Relaxed structures: amorphous As31Ga17Te29Se23

A learned potential made each cell by melting and quenching, and DFT then relaxed it at 0 K.

A cell of the glass, with its volume free (31 As, 17 Ga, 23 Se and 29 Te atoms), relaxed in r2SCAN+rVV10:
100
Lattice="14.3295 0 0 0 14.3295 0 0 0 14.3295" pbc="T T T"
Te 11.306 5.187 0.179
Ga 11.307 12.749 0.247
Te 3.035 7.092 0.438
As 8.605 8.402 0.463
Se 8.956 12.394 0.694
Ga 4.78 1.831 0.899
As 13.495 2.309 0.953
As 0.122 0.031 1.269
Se 6.722 5.457 1.335
Te 6.443 9.652 1.33
Te 9.41 2.046 1.48
Se 1.095 3.597 1.716
Ga 5.202 7.288 1.767
Te 1.064 10.887 1.934
Te 5.541 13.822 1.85
Ga 8.134 14.243 2.202
As 10.155 7.771 2.258
Se 12.255 13.575 2.351
Te 4.151 3.466 2.896
Te 13.995 7.44 3.063
As 8.942 5.848 3.21
As 1.242 0.727 3.428
As 9.925 10.031 3.393
Ga 13.446 11.735 3.45
As 1.835 8.941 3.535
Ga 0.154 4.881 3.555
Te 12.169 3.671 3.884
Ga 6.14 9.53 4.054
Se 5.116 7.245 4.222
Te 6.576 3.503 4.299
Ga 5.671 13.517 4.493
Te 4.285 11.164 4.589
Te 8.291 13.513 4.678
As 12.058 10.138 4.755
As 13.607 1.028 4.946
Se 0.584 13.193 4.921
Te 10.994 5.929 5.044
As 7.204 6.2 5.011
Se 1.763 4.646 5.299
Te 8.362 9.35 5.385
As 1.001 9.633 5.824
As 13.656 7.743 5.877
Te 4.152 0.469 6.152
Se 11.286 11.781 6.303
As 9.851 2.199 6.49
Ga 5.476 2.643 6.612
As 8.97 4.431 6.874
Te 0.433 2.119 7.026
As 0.974 6.122 7.043
Te 2.754 8.08 7.004
As 6.27 11.544 7.449
Se 4.284 4.454 7.613
As 10.249 7.625 7.617
As 12.329 4.391 8.026
Te 7.675 2.257 8.126
Te 6.333 9 8.295
Ga 12.4 11.12 8.341
Te 12.941 0.479 8.363
Te 12.612 8.43 8.492
Te 0.568 11.963 8.496
As 11.096 2.334 8.622
Se 8.015 12.706 8.55
Te 4.003 12.129 8.708
As 10.18 5.427 8.818
As 8.708 8.608 9.347
Ga 9.205 11.003 9.676
Ga 4.905 3.851 9.837
Se 5.194 1.476 9.859
Se 13.572 4.53 10.122
Se 2.009 0.567 10.302
Se 11.276 11.974 10.257
Te 1.858 8.76 10.52
Te 7.006 5.226 10.554
As 3.975 10.48 10.711
As 0.418 13.164 10.845
As 12.631 2.627 11.246
Te 2.878 4.45 11.536
Se 8.705 0.465 11.601
Te 10.61 7.549 11.566
As 13.2 7.686 11.762
Ga 6.256 1.009 11.93
Se 8.089 10.629 11.918
As 13.458 10.131 12.093
Ga 2.152 1.948 12.261
Se 10.636 3.62 12.331
As 5.82 6.736 12.331
Te 2.424 11.967 12.346
Se 5.601 13.178 12.712
Ga 7.921 12.854 12.842
Se 12.008 0.027 13.032
Se 14.283 2.976 13.036
As 1.373 9.592 13.016
Ga 9.937 9.588 13.025
Ga 10.051 1.424 13.403
Se 6.26 2.73 13.571
As 4.441 5.042 13.644
As 7.875 6.249 13.707
Te 13.645 6.374 14.035
Se 11.979 10.387 14.131
Se 2.74 0.877 14.279

A cell of the glass, with its volume free (31 As, 17 Ga, 23 Se and 29 Te atoms), relaxed in r2SCAN+rVV10:
100
Lattice="14.3855 0 0 0 14.3855 0 0 0 14.3855" pbc="T T T"
Ga 0.399 0.51 0.011
Ga 1.958 8.508 0.29
Te 12.976 13.009 0.459
Te 5 4.112 0.901
Te 4.479 8.23 1.129
As 9.313 8.276 1.148
Te 10.523 4.321 1.254
Te 11.676 9.406 1.392
Se 6.74 11.651 1.509
Se 2.86 12.106 1.713
Ga 3.902 14.221 1.683
Te 9.039 0.568 2.004
As 8.232 5.44 2.023
Se 1.795 1.047 2.064
Te 2.529 3.628 2.128
Te 0.71 9.691 2.402
As 6.724 3.474 2.816
Te 14.121 6.961 2.983
As 13.402 13.215 3.024
Ga 7.249 13.373 3.108
As 4.489 9.766 3.267
As 12.617 1.177 3.391
Se 5.327 0.565 3.47
As 2.312 6.761 3.583
As 11.391 4.466 3.702
As 10.784 6.872 4.109
As 10.34 0.799 4.233
Te 11.408 11.95 4.156
As 2.342 9.111 4.387
Se 7.827 8.528 4.47
Te 14.095 4.368 4.593
As 9.616 3.149 4.721
Ga 3.425 3.681 4.73
Se 5.671 4.506 4.693
As 5.516 8 4.757
As 8.641 6.381 5.212
Te 7.85 12.087 5.275
Se 13.401 1.066 5.652
Se 2.022 5.525 5.68
Ga 4.487 0.601 5.818
Se 2.58 1.959 6.047
Te 3.403 12.6 6.043
Ga 12.196 13.455 6.221
Te 12.094 7.517 6.32
Ga 5.752 11.513 6.687
Ga 12.642 4.991 6.791
Se 6.473 1.353 6.852
Se 4.904 9.158 6.861
Te 14.182 11.703 6.882
Te 10.468 3.546 7.154
As 9.524 6.755 7.543
Te 6.912 5.555 7.915
Se 10.495 13.797 7.854
Te 8.842 9.247 8.061
As 12.205 10.53 8.192
Te 0.83 8.266 8.296
As 1.739 12.998 8.288
Ga 6.509 8.152 8.499
Se 13.981 4.269 8.58
Ga 6.544 0.35 8.961
Te 3.654 4.533 9.141
Te 6.722 12.053 9.137
Se 2.517 11.219 9.625
As 11.115 12.284 9.586
Ga 14.248 6.317 9.73
As 12.92 1.447 9.941
As 13.594 9.522 9.947
Se 8.346 1.539 10.012
Se 4.299 0.42 10.154
Se 0.894 1.681 10.232
Te 11.963 7.446 10.347
As 7.264 5.327 10.489
Ga 4.445 12.388 10.46
Te 13.346 13.301 10.609
Te 5.136 8.291 10.716
Ga 1.932 3.749 10.962
As 4.897 5.736 11.136
As 6.847 2.969 11.175
Se 1.383 6.081 11.649
Te 10.63 4.036 11.682
As 8.986 8.682 11.799
As 10.889 10.247 12.082
As 11.804 1.723 12.223
Ga 3.716 0.964 12.48
Te 8.606 13.154 12.455
Se 4.832 11.392 12.637
Se 1.817 13.833 12.686
Se 1.377 9.988 12.928
Se 3.066 3.15 12.959
As 8.513 3.213 13.015
As 12.411 8.66 13.33
As 10.276 7.279 13.431
Te 13.678 2.757 13.703
Ga 2.658 11.803 13.741
Te 7.525 5.564 13.841
Ga 6.425 12.797 13.838
As 7.928 9.594 13.888
As 9.72 11.351 14.008
Se 5.376 0.581 14.235
Te 0.532 6.282 14.198

A cell of the glass, with its volume free (31 As, 17 Ga, 23 Se and 29 Te atoms), relaxed in r2SCAN+rVV10:
100
Lattice="14.35 0 0 0 14.35 0 0 0 14.35" pbc="T T T"
Se 7.934 4.803 0.004
Se 8.42 11.01 0.201
As 0.928 3.962 0.277
As 0.664 10.085 0.576
Ga 8.207 7.132 0.727
Ga 8.657 13.388 0.775
Te 10.998 3.34 0.903
Te 2.388 7.328 0.919
Te 12.621 10.999 1.179
Se 4.991 10.665 1.292
Se 10.44 7.735 1.413
Te 13.702 0.411 1.578
Se 13.524 6.685 1.845
Ga 11.485 5.528 2.153
Ga 7.162 10.291 2.18
As 1.167 5.449 2.35
Te 4.584 4.904 2.395
As 5.167 2.331 2.628
Se 7.103 7.812 2.779
Se 7.493 2.603 2.889
As 1.311 1.432 3.046
As 3.731 8.464 2.978
Te 2.305 10.632 3.339
Te 9.502 13.443 3.33
Se 5.503 13.584 3.572
Ga 9.391 7.527 3.675
Ga 7.408 0.557 4.146
Se 10.1 5.199 4.158
Te 8.366 11.141 4.324
As 0.334 9.271 4.455
As 14.303 2.935 4.582
Te 1.543 13.76 4.653
Te 12.149 1.492 4.879
Se 4.209 2.579 4.956
Te 2.959 6.993 5.065
Ga 4.031 0.084 5.181
Te 13.111 11.273 5.234
Se 10.144 8.572 5.643
Se 13.561 6.301 5.821
Ga 11.19 6.475 6.01
Te 7.098 5.295 6.169
Se 7.644 1.085 6.455
As 1.316 2.086 6.595
Ga 6.091 2.894 6.573
As 1.57 8.703 6.559
As 2.84 10.893 6.608
As 6.124 9.05 6.832
Te 10.647 12.873 7.244
As 12.076 2.442 7.317
Se 4.061 13.924 7.527
Te 2.016 4.521 7.558
As 13.651 10.412 7.622
As 6.085 12.673 7.641
As 5.043 7.043 7.764
As 13.903 5.251 7.969
Se 14.03 1.274 8.132
As 4.746 10.609 8.18
As 1.181 11.968 8.246
As 10.237 1.004 8.309
Se 10.683 5.607 8.272
Ga 8.273 5.786 8.433
Te 4.813 2.954 8.884
Te 7.186 8.156 9.069
As 11.968 11.572 9.054
As 10.378 9.681 9.536
Te 14.235 7.329 9.565
Ga 11.625 7.521 9.602
Te 3.269 8.103 9.66
Te 6.946 1.562 9.913
As 6.222 13.363 10.075
Se 1.239 10.736 10.311
Se 7.757 4.665 10.494
Te 11.272 1.461 10.665
Te 3.023 0.138 10.922
Te 8.648 12.733 10.876
As 4.559 6.329 11.111
As 2.68 4.698 11.287
Te 5.126 10.811 11.606
Te 13.063 4.395 11.689
Ga 2.777 12.012 11.741
Te 13.175 12.853 11.782
Se 10.42 9.717 11.986
As 9.152 0.656 12.162
Ga 8.643 5.953 12.237
Te 11.25 6.799 12.214
As 1.256 1.395 12.338
Te 4.387 3.304 12.788
As 0.834 5.622 12.758
Se 7.418 8.066 12.921
Se 0.02 8.992 12.87
Ga 12.561 10.592 12.914
As 4.976 7.434 13.313
Ga 0.399 13.794 13.637
Ga 6.106 11.81 13.84
Se 10.592 14.134 13.894
As 13.183 2.623 14.061
Se 2.139 12.171 14.11
Te 6.454 0.037 14.162
As 2.586 2.098 14.295
Ga 5.476 5.237 14.346

A cell of the glass, with its volume free (31 As, 17 Ga, 23 Se and 29 Te atoms), relaxed in r2SCAN+rVV10:
100
Lattice="14.3485 0 0 0 14.3485 0 0 0 14.3485" pbc="T T T"
Te 12.333 7.716 0.089
Te 2.6 7.126 0.285
As 4.51 1.098 0.763
Se 7.946 3.575 0.756
Ga 5.767 4.702 0.916
As 12.633 4.17 0.958
Ga 13.387 12.407 1.3
Ga 0.173 7.191 1.393
As 7.63 13.57 1.448
Te 6.361 7.284 1.536
Te 0.853 10.584 1.506
Te 3.101 13.358 1.578
As 2.16 3.105 1.672
Se 11.137 11.77 1.755
As 6.324 11.552 2.252
Te 0.254 4.758 2.642
Te 6.228 1.108 2.738
Te 11.369 2.599 2.65
Ga 9.342 4.204 2.751
Se 10.027 6.509 2.81
Te 4.284 3.901 2.968
Te 13.647 14.303 3.237
Te 0.173 8.761 3.47
As 8.077 7.587 3.684
As 4.634 12.68 3.661
Ga 11.278 13.033 3.738
Te 3.196 10.296 4.043
Se 7.952 11.16 4.041
Se 9.429 0.203 4.072
As 5.007 8.481 4.522
Te 10.84 9.368 4.637
Se 7.928 3.704 4.66
As 1.442 13.75 4.721
As 7.804 13.385 5.399
Se 12.394 5.744 5.562
Ga 6.394 10.127 5.681
As 7.92 6.214 5.82
Te 2.28 5.728 5.945
As 1.077 1.555 5.971
As 5.52 5.591 6.009
Te 11.376 11.666 6.123
Te 3.666 1.899 6.286
Te 11.603 1.86 6.372
Se 0.849 12.192 6.374
Ga 11.733 7.88 6.543
Ga 9.198 2.785 6.559
Ga 3.049 11.094 6.616
As 4.72 7.722 6.93
Se 5.32 11.941 6.892
Ga 14.342 6.196 7.109
Se 14.039 8.649 7.177
As 8.972 12.077 7.208
Te 7.411 1.14 7.545
Ga 11.964 4.21 7.458
Te 7.315 8.472 7.497
As 2.952 3.906 7.809
Se 0.347 0.998 8.154
As 5.327 4.471 8.272
Se 9.64 4.586 8.263
Se 10.66 7.999 8.628
As 9.409 14.115 8.67
Se 13.736 4.773 8.909
Te 2.437 9.874 8.866
As 3.935 13.98 9.043
As 1.485 13.456 9.237
Ga 12.773 8.954 9.272
Se 4.845 6.305 9.777
As 4.849 10.216 9.843
Te 12.699 11.492 9.923
Se 11.7 1.588 10.304
Ga 10.051 3.29 10.288
Te 2.237 6.443 10.29
Se 8.219 13.221 10.547
Te 3.699 1.623 10.802
As 4.559 12.462 10.896
Se 13.587 7.526 11.024
As 1.214 0.842 11.109
Se 7.752 2.806 11.165
Te 9.709 9.522 11.509
As 4.819 8.907 12.028
As 2.467 11.81 12.067
Ga 8.328 0.663 12.198
Se 10.858 4.589 12.245
As 2.454 8.278 12.168
Se 7.485 6.522 12.322
As 11.809 10.882 12.286
Te 0.611 4.055 12.375
Ga 11.748 2.236 12.631
As 13.66 9.212 12.765
Ga 8.527 4.442 12.873
Se 4.786 4.283 13.159
As 1.732 13.909 13.176
Se 13.759 13.247 13.388
Te 6.193 13.946 13.571
Te 8.192 10.013 13.746
Te 4.111 10.705 13.832
Te 10.211 0.626 13.97
As 13.777 2.389 14.033
Ga 2.574 4.486 14.001
As 8.511 7.458 14.261

A cell of the glass, with its volume free (31 As, 17 Ga, 23 Se and 29 Te atoms), relaxed in r2SCAN+rVV10:
100
Lattice="14.3678 0 0 0 14.3678 0 0 0 14.3678" pbc="T T T"
As 3.996 5.908 0.185
Te 6.199 1.516 0.311
As 10.863 9.752 0.555
Te 2.124 12.448 0.65
Se 9.961 6.098 0.784
As 11.919 7.506 1.016
Te 0.226 4.303 1.139
As 14.138 11.571 1.296
As 10.877 12.976 1.354
Te 7.546 4.067 1.567
As 10.177 0.985 1.864
As 4.979 4.445 1.965
Se 14.12 1.062 2.081
As 5.605 12.179 2.173
As 7.773 10.998 2.329
Ga 5.549 0.253 2.55
As 5.127 8.639 2.5
As 8.557 6.252 2.739
Se 3.294 0.949 2.854
As 13.41 13.208 2.98
Ga 12.062 1.971 3.152
Te 12.61 4.541 3.155
Te 2.85 9.724 3.509
Se 10.189 8.873 3.593
Te 5.38 6.383 3.733
As 9.192 12.446 3.747
Te 1.773 6.141 3.988
As 6.668 9.66 4.172
Te 7.168 1.16 4.41
As 5.083 11.562 4.492
Te 9.848 4.94 4.709
Te 0.828 12.819 4.806
As 10.732 10.793 4.872
Ga 3.233 1.534 5.124
Se 0.961 2.476 5.326
Ga 10.565 7.37 5.465
As 2.148 8.199 5.578
Te 7.394 13.053 5.629
Te 11.756 0.755 5.656
Se 4.444 3.634 5.807
Ga 2.16 4.531 6.012
Ga 14.332 0.424 6.308
Se 12.641 8.091 6.435
Se 4.466 8.033 6.656
Te 3.799 13.971 6.748
Te 8.496 7.765 6.963
Te 9.336 10.372 7.163
Te 12.431 4.707 7.279
As 10.833 2.521 7.47
Se 1.876 10.783 7.604
Se 1.635 5.746 7.983
Ga 4.792 3.084 8.158
Se 6.389 1.306 8.324
Se 12.642 11.296 8.305
Ga 3.763 9.703 8.421
Ga 3.797 6.537 8.528
As 11.742 9.095 8.486
Se 0.113 14.248 8.597
Te 5.797 11.249 8.736
Ga 2.44 0.388 8.793
As 14.094 3.247 8.826
Se 5.776 5.196 9.063
Te 9.248 14.2 9.164
Te 10.708 5.668 9.343
Se 2.831 2.681 9.444
Ga 0.313 10.599 9.387
As 12.126 1.91 9.523
As 8.238 2.356 9.462
Te 13.978 8.099 9.904
Te 7.48 9.004 10.214
Se 3.323 8.121 10.322
Ga 4.996 12.195 11.014
Te 11.178 13.571 11.021
Se 3.108 13.779 10.981
As 11.5 3.845 11.052
As 13.965 4.29 11.101
As 10.465 11.03 11.229
As 4.9 1.094 11.273
Se 0.704 11.833 11.392
Ga 5.853 4.619 11.48
Ga 5.337 8.587 11.615
Se 7.59 2.991 11.749
Se 6.543 13.78 11.836
Te 9.153 7.382 11.893
Te 0.191 1.851 12.055
Ga 13.71 8.62 12.454
Te 3.454 4.124 12.648
As 8.384 11.128 12.579
Se 4.576 10.578 12.803
As 12.128 10.598 13.005
Ga 2.062 10.71 13.039
Te 6.257 6.644 13.249
Se 12.439 6.717 13.192
As 3.855 1.615 13.552
Se 1.312 8.58 13.737
Te 10.795 2.225 14.042
As 8.745 9.087 13.952
As 12.759 12.822 13.988
Ga 13.364 2.303 14.339
Te 8.663 13.105 14.281

A cell of the glass, with its volume free (31 As, 17 Ga, 23 Se and 29 Te atoms), relaxed in r2SCAN+rVV10:
100
Lattice="14.4602 0 0 0 14.4602 0 0 0 14.4602" pbc="T T T"
As 10.206 3.439 0.121
Te 7.225 7.528 0.145
Te 5.986 11.628 0.204
As 14.307 10.723 0.301
As 12.212 13.837 0.396
As 12.39 4.639 0.58
Ga 4.173 3.289 0.785
Ga 6.888 5.09 0.989
Te 13.805 2.499 1.266
Ga 2.988 13.281 1.262
As 12.478 11.665 1.654
Se 0.772 14.035 1.798
Te 10.338 8.293 1.893
Se 8.969 4.32 2.038
As 0.261 8.918 1.963
Se 6.676 1.088 2.052
Se 8.78 12.083 2.25
Ga 6.978 8.478 2.57
Se 5.221 4.394 2.673
Te 4.351 8.767 2.888
Se 4.371 12.548 3.049
Se 1.493 5.957 3.23
Ga 8.36 2.198 3.318
Se 1.295 10.638 3.287
Se 10.456 1.057 3.407
As 8.774 9.993 3.379
As 14.155 12.499 3.352
Ga 3.824 6.238 3.512
Te 12.525 8.924 3.491
Te 2.264 1.995 3.796
Ga 5.759 14.298 3.818
Ga 9.668 13.421 4.118
Se 7.69 6.776 4.162
As 13.453 3.917 4.503
As 1.41 4.255 4.901
Se 11.329 12.129 5.246
As 5.139 9.724 5.258
Se 7.366 13.061 5.278
Se 7.735 3.103 5.441
Te 4.443 1.582 5.564
Te 9.948 4.423 5.62
Se 12.89 5.947 5.843
Ga 6.235 7.606 5.851
Se 13.484 2.018 5.95
Te 4.457 5.62 6.045
Te 2.435 12.721 6.252
As 3.086 9.407 6.554
Te 14.157 9.773 6.606
Te 10.02 8.158 6.72
Ga 11.336 2.597 6.795
As 2.512 7.051 7.034
As 2.478 0.653 7.219
As 9.004 10.564 7.16
Se 9.98 0.655 7.347
Ga 11.594 13.246 7.331
As 6.4 13.767 7.462
As 5.352 11.537 7.776
Ga 0.46 11.974 7.817
Ga 12.088 9.144 7.946
Ga 13.419 5.411 8.092
Se 13.636 13.94 8.277
Se 1.104 4.408 8.383
Te 6.596 7.658 8.486
As 3.813 8.351 8.701
Se 11.947 3.718 9.018
As 7.286 10.27 8.957
Te 10.754 11.212 9.061
As 9.868 4.972 9.222
As 7.953 13.008 9.261
Te 3.583 0.309 9.581
Se 12.84 7.397 9.614
Ga 9.125 0.657 9.675
As 1.471 8.836 9.896
As 4.366 12.261 9.956
Te 7.32 2.461 10.225
As 10.531 7.104 10.343
Te 1.165 11.301 10.316
Se 3.823 4.393 10.515
As 1.45 4.648 10.741
As 6.379 13.163 11.146
As 9.512 3.515 11.168
Te 0.509 2.22 11.414
As 12.204 12.861 11.432
Te 11.067 0.854 11.462
Te 6.988 10.837 12.177
Te 1.67 7.911 12.301
Te 12.824 4.727 12.472
Ga 4.223 5.198 12.721
As 10.976 6.589 12.726
As 9.079 5.06 13.024
Te 12.855 9.477 12.967
Te 4.452 7.773 13.122
Te 14.151 13.535 13.101
As 10.517 12.96 13.236
Se 6.023 3.741 13.626
Ga 1.244 2.536 13.877
Te 3.298 11.399 13.947
Te 10.388 10.181 13.977
Te 3.452 1.007 14.219
Se 2.371 4.705 14.304
